Relaxed structures from a DFT study of an interstitial O at the 180° domain wall on (010) in polar orthorhombic (Pca21) HfO2

They can include metastable forms and reference structures, such as a clean host or a free molecule. Learned potentials proposed many of the starting structures, and made any amorphous part.

The defect with the wall at one place (Hf56O113, charge -2), relaxed in r2SCAN+rVV10:
169
Lattice="5.0433 5.2312 0 -5.0433 5.2312 0 0.0001 0.0002 35.0619" pbc="T T T"
O -1.285 1.366 0.242
O -3.807 6.466 0.241
O 1.237 6.466 0.241
O -1.285 6.597 0.241
Hf 0.021 2.787 1.145
Hf -2.501 5.046 1.145
Hf 2.543 5.045 1.145
Hf 0.021 8.018 1.145
O -3.149 3.277 2.126
O 1.895 3.276 2.126
O -0.627 4.555 2.126
O -0.627 9.786 2.126
O -0.609 1.941 2.893
O -3.13 5.891 2.892
O 1.913 5.891 2.892
O -0.609 7.172 2.892
Hf 0.05 0.167 3.841
Hf 0.05 5.398 3.842
Hf -2.472 7.664 3.841
Hf 2.571 7.664 3.841
O -1.213 3.84 4.799
O -3.734 3.99 4.799
O 1.309 3.99 4.799
O -1.213 9.072 4.799
O 1.31 1.375 5.222
O -1.212 6.456 5.222
O 3.832 6.456 5.222
O 1.31 6.606 5.222
Hf 0.05 2.782 6.176
Hf -2.471 5.048 6.176
Hf 2.572 5.048 6.176
Hf 0.05 8.013 6.176
O -3.129 3.275 7.129
O 1.915 3.275 7.129
O -0.607 4.556 7.129
O -0.608 9.786 7.13
O -0.622 1.939 7.896
O -3.145 5.891 7.896
O 1.899 5.891 7.896
O -0.623 7.17 7.896
Hf 0.025 0.169 8.873
Hf 0.026 5.401 8.872
Hf -2.496 7.66 8.872
Hf 2.547 7.66 8.873
O 1.243 3.85 9.78
O -1.279 3.98 9.779
O 3.764 3.979 9.782
O 1.242 9.081 9.781
O 1.276 1.355 10.232
O -1.246 6.475 10.231
O 3.797 6.473 10.232
O 1.276 6.587 10.231
Hf -0.02 2.787 11.19
Hf -2.541 5.044 11.189
Hf 2.5 5.043 11.191
Hf -0.021 8.016 11.189
O -1.895 3.268 12.115
O 3.152 3.272 12.121
O 0.625 4.562 12.113
O 0.632 9.787 12.12
O 0.637 1.931 12.882
O -1.887 5.897 12.881
O 3.159 5.902 12.883
O 0.639 7.159 12.882
Hf -0.023 0.163 13.883
Hf -0.024 5.391 13.89
Hf -2.544 7.67 13.892
Hf 2.494 7.668 13.883
O 1.225 3.835 14.783
O -1.304 3.99 14.793
O 3.749 4.007 14.798
O 1.213 9.059 14.809
O -1.269 1.378 15.213
O -3.791 6.446 15.217
O 1.256 6.457 15.214
O -1.261 6.611 15.202
Hf -0.028 2.774 16.226
Hf -2.55 5.032 16.227
Hf 2.513 5.071 16.23
Hf -0.02 8.009 16.233
O 3.156 3.277 17.105
O 0.65 4.562 17.092
O -1.864 3.271 17.153
O 0.667 9.764 17.201
O -1.816 5.922 17.829
O 0.657 1.899 17.885
O 3.199 5.909 17.918
O 0.719 7.177 17.893
Hf 0.061 5.394 18.865
Hf -2.545 7.671 18.859
Hf -0.005 0.128 18.991
Hf 2.553 7.7 18.985
O 1.279 3.909 19.699
O -1.207 3.98 19.763
O -1.276 9.12 19.751
O 1.287 9.11 20.018
O -1.211 6.603 20.094
O -3.751 6.444 20.244
O 1.33 6.463 20.241
O -1.214 1.378 20.29
Hf 0.057 2.864 21.261
Hf 2.527 4.962 21.268
Hf -2.342 5.223 21.267
Hf -0.043 7.869 21.252
O 2.154 3.051 21.957
O 0.43 4.765 21.995
O -1.89 3.428 22.099
O -0.548 9.642 22.076
O -1.231 6.531 22.582
O -3.343 5.565 22.98
O 0.902 7.449 22.953
O 2.728 5.781 23.139
O -0.069 2.08 23.155
Hf -2.336 2.519 23.846
Hf 4.899 5.338 23.829
Hf 0.204 5.582 23.83
Hf -2.723 7.444 23.795
O 1.304 3.855 24.794
O -1.174 4.084 24.82
O -1.249 9.14 24.853
O 1.32 9.062 24.916
O -1.258 6.565 25.164
O -1.244 1.314 25.354
O -3.791 6.515 25.361
O 1.286 6.518 25.357
Hf -2.509 5.057 26.146
Hf 0.019 2.81 26.156
Hf 2.542 5.026 26.154
Hf 0.004 8.009 26.16
O -1.828 3.306 27.186
O 0.698 4.534 27.197
O -1.842 8.522 27.21
O 0.677 9.759 27.218
O -1.858 5.906 27.924
O 0.633 1.949 27.954
O 3.151 5.887 27.956
O 0.638 7.174 27.961
Hf 2.494 7.667 28.842
Hf -0.036 0.171 28.852
Hf -0.021 5.402 28.854
Hf -2.554 7.662 28.86
O 1.25 3.842 29.871
O -1.272 3.996 29.864
O 3.771 3.992 29.873
O 1.252 9.069 29.875
O -1.31 1.387 30.291
O -3.828 6.449 30.289
O 1.216 6.451 30.293
O -1.307 6.609 30.285
Hf -0.031 2.781 31.192
Hf -2.551 5.05 31.193
Hf 2.493 5.055 31.194
Hf -0.028 8.01 31.192
O -1.888 3.287 32.202
O 3.152 3.285 32.201
O 0.631 4.547 32.201
O 0.631 9.777 32.202
O 0.621 1.946 32.965
O -1.9 5.886 32.966
O 3.143 5.886 32.968
O 0.622 7.178 32.967
Hf -0.026 0.172 33.89
Hf -0.027 5.404 33.89
Hf -2.548 7.66 33.889
Hf 2.495 7.66 33.89
O -1.252 3.86 34.852
O -3.773 3.972 34.852
O 1.27 3.972 34.852
O -1.252 9.091 34.852

The defect with the wall at one place (Hf56O113, charge -2), relaxed in r2SCAN+rVV10:
169
Lattice="5.0433 5.2312 0 -5.0433 5.2312 0 0.0001 0.0002 35.0619" pbc="T T T"
O -1.199 1.355 0.219
O -3.72 6.474 0.219
O 1.324 6.473 0.22
O -1.198 6.586 0.22
Hf 0.098 2.784 1.177
Hf -2.425 5.043 1.177
Hf 2.621 5.042 1.178
Hf 0.098 8.017 1.178
O -3.071 3.268 2.103
O 1.969 3.271 2.109
O -0.555 4.555 2.108
O -0.548 9.792 2.101
O -0.561 1.927 2.869
O -3.079 5.896 2.869
O 1.962 5.901 2.871
O -0.559 7.161 2.87
Hf 0.101 0.159 3.878
Hf 0.1 5.394 3.87
Hf -2.422 7.669 3.88
Hf 2.627 7.667 3.871
O -1.136 3.827 4.797
O -3.662 3.989 4.781
O 1.371 4.006 4.785
O -1.148 9.065 4.771
O -1.179 1.225 5.202
O -1.175 6.445 5.205
O -3.705 6.61 5.19
O 1.346 6.608 5.201
Hf 0.098 2.777 6.22
Hf -2.416 5.031 6.215
Hf 2.607 5.07 6.218
Hf 0.105 8.005 6.214
O -3.102 3.27 7.141
O 1.964 3.277 7.093
O -0.572 9.792 7.08
O -0.59 4.532 7.189
O -3.15 5.921 7.817
O -0.641 1.945 7.881
O 1.922 5.908 7.906
O -0.579 7.129 7.873
Hf -2.421 7.67 8.847
Hf 0.017 0.162 8.852
Hf 0.083 5.358 8.978
Hf 2.567 7.7 8.973
O 1.353 3.887 9.739
O -1.201 9.14 9.686
O -3.758 3.979 9.751
O -1.209 3.878 10.006
O 1.289 1.37 10.082
O -1.215 6.443 10.232
O 3.792 6.462 10.228
O 1.291 6.608 10.278
Hf 0.121 2.636 11.239
Hf 0.02 8.095 11.249
Hf 2.593 4.961 11.255
Hf -2.623 5.222 11.255
O -2.078 8.281 11.943
O -0.354 9.995 11.983
O -3.076 3.427 12.087
O 0.625 4.41 12.062
O -3.734 6.53 12.569
O -0.824 2.216 12.941
O -1.622 5.564 12.968
O 2.389 5.781 13.126
O 0.145 7.312 13.143
Hf -0.124 0.35 13.819
Hf 0.223 5.338 13.816
Hf -2.241 7.443 13.782
Hf 2.414 7.75 13.834
O 1.327 3.908 14.841
O -3.791 4.083 14.808
O -1.226 9.086 14.781
O -1.242 3.83 14.904
O -3.707 6.565 15.151
O -1.207 1.285 15.344
O -1.174 6.515 15.349
O 1.323 6.545 15.342
Hf 0.074 2.777 16.148
Hf 2.579 5.025 16.141
Hf -2.456 5.056 16.134
Hf 0.059 8.04 16.143
O -3.138 3.306 17.174
O 1.92 3.291 17.198
O -0.6 4.527 17.206
O -0.62 9.765 17.184
O -0.56 1.942 17.948
O -3.106 5.905 17.911
O 1.971 5.886 17.944
O -0.555 7.18 17.942
Hf 0.1 0.17 18.841
Hf 0.114 5.402 18.84
Hf -2.411 7.662 18.847
Hf 2.628 7.667 18.83
O -1.174 3.837 19.862
O -3.693 3.995 19.852
O 1.351 3.991 19.861
O -1.172 9.073 19.859
O -1.137 1.219 20.28
O -1.137 6.449 20.277
O -3.658 6.608 20.273
O 1.389 6.618 20.279
Hf 0.107 2.778 21.179
Hf -2.413 5.05 21.18
Hf 2.629 5.054 21.181
Hf 0.109 8.011 21.18
O -3.077 3.286 22.189
O 1.969 3.284 22.188
O -0.553 4.545 22.19
O -0.553 9.778 22.188
O -0.544 1.946 22.955
O -3.065 5.886 22.954
O 1.978 5.886 22.955
O -0.543 7.177 22.953
Hf 0.105 0.172 23.877
Hf 0.104 5.403 23.878
Hf -2.417 7.659 23.877
Hf 2.626 7.66 23.878
O -3.713 3.86 24.84
O 1.33 3.86 24.839
O -1.192 3.971 24.84
O -1.192 9.203 24.839
O -1.159 1.235 25.291
O -1.158 6.466 25.291
O -3.68 6.597 25.291
O 1.363 6.597 25.291
Hf 0.057 2.786 26.195
Hf -2.465 5.045 26.195
Hf 2.579 5.045 26.194
Hf 0.057 8.017 26.195
O -1.817 3.276 27.176
O -4.339 4.554 27.176
O 0.705 4.554 27.176
O -1.817 8.507 27.175
O 0.686 1.94 27.942
O -1.835 5.89 27.942
O 3.208 5.89 27.942
O 0.686 7.171 27.942
Hf 0.027 0.166 28.891
Hf 0.028 5.397 28.891
Hf -2.494 7.664 28.891
Hf 2.549 7.664 28.891
O 1.29 3.84 29.849
O -1.232 3.99 29.849
O 3.812 3.99 29.849
O 1.29 9.071 29.849
O -1.233 1.374 30.272
O -3.754 6.455 30.272
O 1.289 6.455 30.272
O -1.233 6.605 30.272
Hf 0.027 2.781 31.226
Hf -2.495 5.048 31.226
Hf 2.549 5.048 31.226
Hf 0.027 8.013 31.226
O -1.837 3.274 32.179
O -4.359 4.555 32.178
O 0.685 4.554 32.179
O -1.837 8.505 32.178
O 0.7 1.938 32.945
O -1.821 5.89 32.946
O 3.221 5.89 32.945
O 0.7 7.17 32.946
Hf 0.051 0.169 33.922
Hf 0.052 5.4 33.923
Hf -2.47 7.659 33.922
Hf 2.573 7.66 33.923
O -1.164 3.849 34.831
O -3.687 3.979 34.829
O 1.357 3.978 34.832
O -1.166 9.08 34.83

The defect with the wall at one place (Hf56O113, charge -2), relaxed in r2SCAN+rVV10:
169
Lattice="5.0433 5.2312 0 -5.0433 5.2312 0 0.0001 0.0002 35.0619" pbc="T T T"
O -1.267 1.362 0.235
O -3.788 6.47 0.234
O 1.255 6.47 0.235
O -1.267 6.593 0.235
Hf 0.036 2.787 1.165
Hf -2.486 5.044 1.165
Hf 2.558 5.044 1.165
Hf 0.036 8.019 1.165
O -3.131 3.272 2.119
O 1.912 3.273 2.119
O -0.61 4.559 2.119
O -0.61 9.79 2.118
O -0.603 1.936 2.886
O -3.125 5.895 2.885
O 1.918 5.895 2.886
O -0.603 7.167 2.885
Hf 0.056 0.165 3.862
Hf 0.057 5.396 3.862
Hf -2.465 7.666 3.861
Hf 2.579 7.666 3.863
O -1.196 3.838 4.794
O -3.717 3.992 4.793
O 1.325 3.992 4.792
O -1.197 9.07 4.791
O 1.31 1.373 5.215
O -1.212 6.457 5.215
O 3.832 6.457 5.215
O 1.31 6.605 5.216
Hf 0.062 2.784 6.198
Hf -2.461 5.048 6.198
Hf 2.582 5.046 6.197
Hf 0.058 8.014 6.197
O -3.122 3.274 7.126
O 1.929 3.268 7.121
O -0.597 4.559 7.125
O -0.596 9.792 7.119
O -0.628 1.934 7.889
O -3.146 5.896 7.892
O 1.899 5.895 7.891
O -0.62 7.166 7.889
Hf 0.027 0.171 8.888
Hf 0.03 5.395 8.897
Hf -2.491 7.662 8.9
Hf 2.544 7.662 8.891
O 1.244 3.844 9.763
O -1.285 3.975 9.771
O 3.767 3.992 9.774
O 1.231 9.076 9.785
O 1.271 1.346 10.233
O -1.245 6.473 10.222
O 3.796 6.48 10.229
O 1.276 6.587 10.231
Hf -0.026 2.778 11.21
Hf -2.544 5.027 11.208
Hf 2.513 5.06 11.217
Hf -0.015 8.019 11.218
O -1.895 3.254 12.118
O 3.129 3.257 12.071
O 0.62 4.58 12.057
O 0.636 9.781 12.163
O -1.863 5.901 12.842
O 0.617 1.915 12.892
O 3.158 5.893 12.921
O 0.678 7.194 12.901
Hf -2.559 7.666 13.846
Hf 0.046 5.396 13.851
Hf -0.019 0.13 13.976
Hf 2.539 7.697 13.97
O 1.271 3.916 14.679
O -1.215 3.971 14.742
O -1.284 9.113 14.731
O 1.278 9.116 14.998
O -1.223 6.599 15.083
O -3.764 6.447 15.233
O 1.318 6.467 15.23
O -1.226 1.372 15.277
Hf 0.049 2.862 16.243
Hf 2.518 4.962 16.25
Hf -2.353 5.22 16.249
Hf -0.054 7.869 16.236
O 2.148 3.05 16.939
O 0.421 4.762 16.977
O -1.901 3.426 17.079
O -0.556 9.645 17.056
O -1.236 6.529 17.566
O 0.893 7.454 17.939
O -3.349 5.566 17.963
O -0.081 2.078 18.135
O 2.714 5.779 18.123
Hf -2.341 2.519 18.829
Hf 4.894 5.338 18.811
Hf 0.203 5.583 18.812
Hf -2.724 7.444 18.778
O 1.302 3.854 19.778
O -1.176 4.084 19.802
O -1.251 9.139 19.837
O 1.319 9.063 19.9
O -1.259 6.566 20.147
O -1.247 1.314 20.336
O -3.793 6.515 20.342
O 1.284 6.518 20.341
Hf 0.017 2.809 21.138
Hf 2.541 5.026 21.137
Hf -2.508 5.058 21.129
Hf 0.004 8.009 21.144
O -1.824 3.309 22.17
O -4.361 4.526 22.203
O 0.702 4.532 22.182
O -1.837 8.525 22.195
O 0.637 1.949 22.935
O -1.855 5.907 22.905
O 3.154 5.888 22.938
O 0.641 7.174 22.943
Hf -0.035 0.171 23.835
Hf -0.02 5.402 23.836
Hf -2.553 7.663 23.842
Hf 2.495 7.669 23.824
O 1.254 3.837 24.861
O -1.268 4.001 24.854
O 3.775 3.997 24.863
O 1.256 9.065 24.865
O -1.308 1.396 25.27
O -3.826 6.442 25.268
O 1.218 6.444 25.272
O -1.305 6.617 25.265
Hf -0.023 2.777 26.178
Hf -2.544 5.054 26.179
Hf 2.501 5.059 26.18
Hf -0.021 8.007 26.178
O -1.851 3.305 27.21
O 0.668 4.53 27.209
O -1.854 8.535 27.209
O 0.668 9.759 27.211
O 0.647 1.928 27.929
O -1.874 5.906 27.93
O 3.169 5.906 27.932
O 0.648 7.16 27.931
Hf -0.035 0.165 28.875
Hf -0.036 5.396 28.874
Hf -2.557 7.669 28.873
Hf 2.486 7.669 28.875
O 1.234 3.835 29.869
O -1.287 3.998 29.869
O 3.756 3.998 29.869
O 1.235 9.067 29.869
O -1.307 1.384 30.28
O -3.829 6.45 30.28
O 1.215 6.45 30.28
O -1.307 6.615 30.28
Hf -0.036 2.781 31.215
Hf -2.558 5.053 31.215
Hf 2.486 5.053 31.215
Hf -0.036 8.011 31.215
O -1.894 3.283 32.197
O 3.149 3.282 32.196
O 0.627 4.551 32.196
O 0.627 9.782 32.196
O 0.634 1.943 32.959
O -1.888 5.89 32.96
O 3.156 5.89 32.959
O 0.634 7.174 32.96
Hf -0.014 0.172 33.911
Hf -0.014 5.403 33.912
Hf -2.536 7.661 33.911
Hf 2.508 7.661 33.911
O -1.234 3.856 34.846
O -3.756 3.977 34.846
O 1.288 3.977 34.846
O -1.234 9.087 34.846

The defect with the wall at one place (Hf56O113, charge -2), relaxed in r2SCAN+rVV10:
169
Lattice="5.0433 5.2312 0 -5.0433 5.2312 0 0.0001 0.0002 35.0619" pbc="T T T"
O -1.262 1.365 0.236
O -3.784 6.474 0.236
O 1.259 6.474 0.236
O -1.262 6.596 0.236
Hf 0.039 2.791 1.166
Hf -2.482 5.048 1.166
Hf 2.561 5.049 1.166
Hf 0.04 8.022 1.166
O -3.13 3.278 2.119
O 1.913 3.278 2.119
O -0.608 4.562 2.119
O -0.608 9.793 2.119
O -0.601 1.94 2.883
O -3.123 5.9 2.883
O 1.92 5.9 2.883
O -0.602 7.171 2.883
Hf 0.059 0.169 3.86
Hf 0.06 5.4 3.859
Hf -2.463 7.671 3.859
Hf 2.581 7.671 3.86
O -1.194 3.839 4.797
O -3.715 4.002 4.795
O 1.327 4.002 4.795
O -1.194 9.07 4.794
O 1.31 1.385 5.208
O -1.212 6.454 5.208
O 3.832 6.455 5.209
O 1.31 6.617 5.209
Hf 0.058 2.784 6.197
Hf -2.465 5.057 6.197
Hf 2.578 5.056 6.198
Hf 0.055 8.014 6.197
O -3.15 3.296 7.144
O 1.899 3.291 7.139
O -0.628 4.545 7.146
O -0.624 9.78 7.14
O -0.646 1.917 7.865
O -3.17 5.923 7.864
O 1.875 5.921 7.865
O -0.644 7.151 7.865
Hf 0.045 0.164 8.887
Hf 0.04 5.392 8.895
Hf -2.482 7.677 8.893
Hf 2.563 7.675 8.886
O -1.205 3.822 9.805
O -3.713 4.011 9.811
O 1.32 4.007 9.794
O -1.198 9.069 9.797
O 1.287 1.381 10.214
O -1.239 6.451 10.202
O 3.811 6.454 10.21
O 1.292 6.62 10.218
Hf 0.032 2.764 11.238
Hf -2.478 5.054 11.237
Hf 2.573 5.06 11.228
Hf 0.051 8.032 11.226
O 1.897 3.277 12.104
O -0.615 4.556 12.114
O -0.623 9.802 12.136
O -3.161 3.296 12.192
O -0.676 7.142 12.834
O -0.655 1.927 12.916
O -3.216 5.896 12.893
O 1.886 5.932 12.895
Hf 0.049 5.398 13.868
Hf -2.547 7.67 13.873
Hf -0.003 0.132 13.967
Hf 2.519 7.695 13.995
O 1.273 3.912 14.729
O -1.273 9.101 14.713
O -1.213 3.94 14.774
O -3.764 3.938 14.962
O -1.321 6.421 15.084
O 1.213 1.362 15.269
O 3.755 6.474 15.263
O 1.21 6.613 15.263
Hf 0.036 2.875 16.221
Hf -2.496 5.128 16.218
Hf 2.57 4.99 16.257
Hf -0.255 7.815 16.34
O 2.536 3.033 16.931
O -0.432 9.728 17.011
O -1.872 3.381 17.09
O 0.618 4.651 17.067
O -1.205 6.325 17.558
O -3.305 5.499 18.027
O 0.84 7.451 17.982
O 0.114 2.108 18.107
O 2.815 5.843 18.103
Hf 4.902 5.368 18.81
Hf 0.209 5.521 18.843
Hf -2.712 7.386 18.759
Hf -2.383 2.541 18.858
O 1.349 3.823 19.801
O -1.156 4.082 19.811
O 1.341 9.034 19.949
O -1.209 9.181 19.862
O -1.272 6.576 20.153
O -1.254 1.363 20.319
O 1.279 6.485 20.348
O -3.805 6.484 20.363
Hf 0.043 2.803 21.152
Hf 2.565 5.03 21.151
Hf -2.501 5.055 21.152
Hf 0.004 7.999 21.158
O -1.795 3.316 22.192
O -4.342 4.516 22.231
O 0.725 4.53 22.194
O -1.822 8.525 22.209
O 0.659 1.947 22.948
O -1.835 5.911 22.915
O 3.182 5.895 22.941
O 0.663 7.169 22.95
Hf -0.003 5.399 23.846
Hf 2.511 7.672 23.835
Hf -0.017 0.171 23.851
Hf -2.536 7.665 23.857
O 1.269 3.838 24.872
O -1.253 4.004 24.866
O 3.789 3.999 24.873
O 1.272 9.064 24.879
O -1.294 1.398 25.281
O -3.81 6.444 25.282
O 1.232 6.443 25.28
O -1.289 6.618 25.275
Hf -0.01 2.779 26.189
Hf -2.529 5.055 26.191
Hf 2.514 5.061 26.191
Hf -0.007 8.007 26.189
O -1.839 3.307 27.22
O -4.364 4.53 27.22
O 0.68 4.532 27.218
O -1.842 8.535 27.217
O 0.658 1.93 27.939
O -1.863 5.908 27.94
O 3.18 5.908 27.94
O 0.66 7.161 27.939
Hf -0.024 0.167 28.883
Hf -0.025 5.398 28.883
Hf -2.547 7.671 28.882
Hf 2.497 7.671 28.884
O 1.244 3.838 29.874
O -1.278 4 29.875
O 3.766 4 29.874
O 1.244 9.069 29.875
O -1.297 1.385 30.288
O -3.818 6.453 30.287
O 1.225 6.453 30.287
O -1.297 6.617 30.287
Hf -0.027 2.784 31.22
Hf -2.549 5.055 31.22
Hf 2.494 5.055 31.22
Hf -0.028 8.015 31.22
O -1.888 3.284 32.2
O 3.155 3.284 32.2
O 0.633 4.555 32.2
O 0.633 9.786 32.199
O 0.639 1.946 32.964
O -1.883 5.893 32.964
O 3.16 5.893 32.964
O 0.639 7.178 32.964
Hf -0.009 0.175 33.914
Hf -0.009 5.407 33.915
Hf -2.531 7.664 33.915
Hf 2.513 7.664 33.915
O -1.229 3.859 34.847
O -3.751 3.98 34.846
O 1.292 3.981 34.847
O -1.229 9.09 34.847

The defect with the wall at one place (Hf56O113, charge -2), relaxed in r2SCAN+rVV10:
169
Lattice="5.0433 5.2312 0 -5.0433 5.2312 0 0.0001 0.0002 35.0619" pbc="T T T"
O -1.241 1.359 0.234
O -3.763 6.468 0.234
O 1.281 6.468 0.234
O -1.241 6.591 0.234
Hf 0.06 2.785 1.164
Hf -2.461 5.042 1.163
Hf 2.582 5.043 1.164
Hf 0.061 8.016 1.164
O -3.108 3.271 2.116
O 1.935 3.272 2.117
O -0.587 4.556 2.117
O -0.587 9.787 2.117
O -0.58 1.934 2.881
O -3.102 5.893 2.881
O 1.941 5.893 2.881
O -0.58 7.165 2.881
Hf 0.08 0.162 3.857
Hf 0.081 5.393 3.858
Hf -2.441 7.664 3.857
Hf 2.602 7.665 3.858
O -1.172 3.832 4.793
O -3.695 3.995 4.792
O 1.349 3.995 4.794
O -1.174 9.063 4.793
O -1.19 6.448 5.207
O 3.853 6.448 5.205
O -3.712 6.611 5.206
O 1.331 6.609 5.206
Hf 0.078 2.776 6.194
Hf 2.601 5.049 6.195
Hf -2.446 5.051 6.195
Hf 0.078 8.008 6.195
O -3.125 3.285 7.138
O 1.915 3.288 7.144
O -0.608 4.538 7.142
O -0.602 9.773 7.137
O -0.627 1.91 7.862
O -3.145 5.913 7.862
O 1.896 5.917 7.862
O -0.626 7.144 7.863
Hf 0.061 0.157 8.891
Hf 0.062 5.39 8.883
Hf -2.461 7.673 8.892
Hf 2.588 7.669 8.884
O -1.171 3.822 9.809
O -3.699 3.995 9.795
O 1.337 4.011 9.803
O -1.181 9.057 9.791
O 1.303 1.382 10.2
O -1.209 6.444 10.215
O 3.829 6.452 10.212
O 1.31 6.61 10.208
Hf 0.064 2.78 11.234
Hf -2.45 5.032 11.224
Hf 2.574 5.069 11.236
Hf 0.073 8.004 11.225
O -3.124 3.263 12.134
O 1.928 3.277 12.112
O -0.604 9.787 12.102
O -0.619 4.537 12.19
O -3.177 5.922 12.831
O -0.674 1.937 12.89
O 1.886 5.907 12.913
O -0.614 7.132 12.893
Hf -0.005 0.164 13.87
Hf -2.451 7.666 13.865
Hf 0.019 5.37 13.992
Hf 2.54 7.702 13.965
O -3.774 3.964 14.711
O -1.228 9.152 14.726
O 1.329 3.894 14.771
O -1.221 3.895 14.96
O 1.221 1.412 15.081
O -1.291 6.451 15.261
O 3.755 6.471 15.266
O 1.254 6.591 15.261
Hf 0.047 2.707 16.215
Hf 2.578 4.959 16.218
Hf -2.757 5.25 16.337
Hf 0.069 8.075 16.254
O 0.032 10.032 16.928
O -2.935 3.338 17.01
O 0.67 4.452 17.087
O -1.884 8.412 17.063
O 1.337 1.508 17.556
O -0.764 2.335 18.024
O -1.661 5.614 17.979
O 2.655 5.726 18.105
O 0.314 7.221 18.1
Hf -0.171 0.449 18.755
Hf -2.293 7.544 18.841
Hf 2.4 7.697 18.807
Hf 0.159 5.293 18.855
O 1.386 3.751 19.809
O -1.152 9.242 19.799
O -3.709 3.881 19.862
O -1.16 4.032 19.948
O -3.774 6.488 20.15
O 1.288 6.47 20.316
O -1.222 6.58 20.345
O -1.263 1.35 20.36
Hf 2.585 5.031 21.15
Hf 0.063 8.035 21.15
Hf 0.041 2.779 21.15
Hf -2.498 5.066 21.156
O -1.799 3.318 22.229
O -4.323 4.539 22.207
O 0.748 4.518 22.19
O -1.776 8.535 22.192
O 0.708 1.922 22.913
O -1.838 5.896 22.948
O 3.202 5.887 22.946
O 0.681 7.17 22.939
Hf 0.01 5.393 23.833
Hf -2.504 7.666 23.844
Hf 2.526 7.663 23.849
Hf 0.006 0.168 23.855
O 1.289 3.83 24.864
O -1.229 4.002 24.877
O 3.811 3.996 24.87
O 1.288 9.066 24.871
O -1.268 1.39 25.28
O -3.79 6.447 25.273
O 1.248 6.436 25.279
O -1.269 6.622 25.278
Hf 0.013 2.779 26.189
Hf -2.508 5.058 26.187
Hf 2.532 5.055 26.187
Hf 0.013 8.004 26.189
O -1.821 3.303 27.218
O -4.343 4.53 27.215
O 0.704 4.527 27.218
O -1.821 8.533 27.216
O 0.679 1.926 27.938
O -1.841 5.904 27.937
O 3.2 5.904 27.936
O 0.679 7.157 27.938
Hf -0.004 0.163 28.88
Hf -0.004 5.394 28.882
Hf -2.526 7.667 28.881
Hf 2.518 7.667 28.881
O 1.265 3.833 29.873
O -1.257 3.996 29.873
O 3.786 3.996 29.872
O 1.265 9.065 29.872
O -1.276 1.381 30.285
O -3.797 6.448 30.285
O 1.246 6.448 30.286
O -1.276 6.612 30.285
Hf -0.007 2.779 31.219
Hf -2.528 5.05 31.218
Hf 2.515 5.05 31.218
Hf -0.007 8.01 31.218
O -1.868 3.279 32.197
O 0.654 4.55 32.198
O -1.867 8.51 32.197
O 0.654 9.781 32.197
O 0.66 1.941 32.962
O -1.862 5.887 32.962
O 3.181 5.887 32.962
O 0.66 7.172 32.962
Hf 0.012 0.17 33.913
Hf 0.012 5.401 33.913
Hf -2.51 7.658 33.913
Hf 2.534 7.658 33.913
O -1.208 3.853 34.844
O -3.73 3.975 34.844
O 1.313 3.975 34.845
O -1.208 9.084 34.844
